Relaxed crystal structures

KCu3Se2 (P-3m1), relaxed in r2SCAN+rVV10:
{"group": "P-3m1", "cell": {"a": 5.157, "c": 6.362}, "sites": [["K", "1a", 0, 0, 0], ["Cu", "3f", 0.5, 0, 0.5], ["Se", "2d", "1/3", "2/3", 0.2261]]}

KLiSe (P63/mmc), relaxed in r2SCAN+rVV10:
{"group": "P6_3/mmc", "cell": {"a": 4.384, "c": 9.047}, "sites": [["K", "2a", 0, 0, 0], ["Li", "2d", "1/3", "2/3", 0.75], ["Se", "2c", "1/3", "2/3", 0.25]]}

KLi3Se2 (C2/m), relaxed in r2SCAN+rVV10:
{"group": "C2/m", "cell": {"a": 16.461, "b": 4.279, "c": 8.326, "beta": 116.44}, "sites": [["K", "4i", 0.8703, 0, 0.9545], ["Li", "4i", 0.3121, 0, 0.5416], ["Li", "4i", 0.9398, 0, 0.606], ["Li", "4i", 0.6032, 0, 0.6511], ["Se", "4i", 0.7977, 0, 0.3235], ["Se", "4i", 0.4809, 0, 0.7458]]}

KLi5Se3 (Imm2), relaxed in r2SCAN+rVV10:
{"group": "Imm2", "cell": {"a": 4.288, "b": 11.612, "c": 7.399}, "sites": [["K", "2b", 0.5, 0, 0.345], ["Li", "2a", 0, 0, 0.696], ["Li", "4d", 0, 0.1957, 0.2026], ["Li", "4d", 0, 0.1915, 0.8838], ["Se", "2a", 0, 0, 0.0286], ["Se", "4d", 0, 0.198, 0.5453]]}

KLi5Se3 (Amm2), relaxed in r2SCAN+rVV10:
{"group": "Amm2", "cell": {"a": 4.372, "b": 4.295, "c": 19.218}, "sites": [["Se", "2a", 0, 0, 0], ["Se", "2a", 0, 0, 0.697], ["Se", "2b", 0.5, 0, 0.3496], ["K", "2b", 0.5, 0, 0.563], ["Li", "2a", 0, 0, 0.1307], ["Li", "2a", 0, 0, 0.2767], ["Li", "2b", 0.5, 0, 0.7681], ["Li", "2a", 0, 0, 0.4257], ["Li", "2b", 0.5, 0, 0.924]]}

KLi3Se2 (P-3m1), relaxed in r2SCAN+rVV10:
{"group": "P-3m1", "cell": {"a": 4.312, "c": 7.595}, "sites": [["K", "1a", 0, 0, 0], ["Li", "1b", 0, 0, 0.5], ["Li", "2d", "1/3", "2/3", 0.3581], ["Se", "2d", "1/3", "2/3", 0.7036]]}

KLi3Se2 (Pmn21), relaxed in r2SCAN+rVV10:
{"group": "Pmn2_1", "cell": {"a": 4.32, "b": 7.071, "c": 8.311}, "sites": [["K", "2a", 0, 0.7443, 0.81], ["Li", "2a", 0, 0.2552, 0.6493], ["Li", "2a", 0, 0.8989, 0.4313], ["Li", "2a", 0, 0.3533, 0.0536], ["Se", "2a", 0, -0.0091, 0.1222], ["Se", "2a", 0, 0.5401, 0.4431]]}

KLi5Se3 (P3m1), relaxed in r2SCAN+rVV10:
{"group": "P3m1", "cell": {"a": 4.277, "c": 10.811}, "sites": [["K", "1a", 0, 0, 0], ["Li", "1a", 0, 0, 0.3498], ["Li", "1a", 0, 0, 0.6509], ["Li", "1c", "2/3", "1/3", 0.2575], ["Li", "1c", "2/3", "1/3", 0.7491], ["Li", "1b", "1/3", "2/3", 0.4813], ["Se", "1b", "1/3", "2/3", 0.2187], ["Se", "1c", "2/3", "1/3", 0.5018], ["Se", "1b", "1/3", "2/3", 0.7889]]}

KLi5Se3 (Amm2), relaxed in r2SCAN+rVV10:
{"group": "Amm2", "cell": {"a": 4.162, "b": 12.228, "c": 6.751}, "sites": [["K", "2b", 0.5, 0, 0.56], ["Li", "2a", 0, 0, 0.2478], ["Li", "4d", 0, 0.1305, 0.8712], ["Li", "4e", 0.5, 0.2081, 0.1915], ["Se", "2b", 0.5, 0, 0.0243], ["Se", "4d", 0, 0.181, 0.4932]]}

KLi3Se2 (C2/m), relaxed in PBEsol:
{"group": "C2/m", "cell": {"a": 16.426, "b": 4.268, "c": 8.336, "beta": 116.65}, "sites": [["K", "4i", 0.8696, 0, 0.9535], ["Li", "4i", 0.3123, 0, 0.5418], ["Li", "4i", 0.9411, 0, 0.6071], ["Li", "4i", 0.602, 0, 0.6473], ["Se", "4i", 0.7984, 0, 0.3257], ["Se", "4i", 0.4819, 0, 0.7479]]}
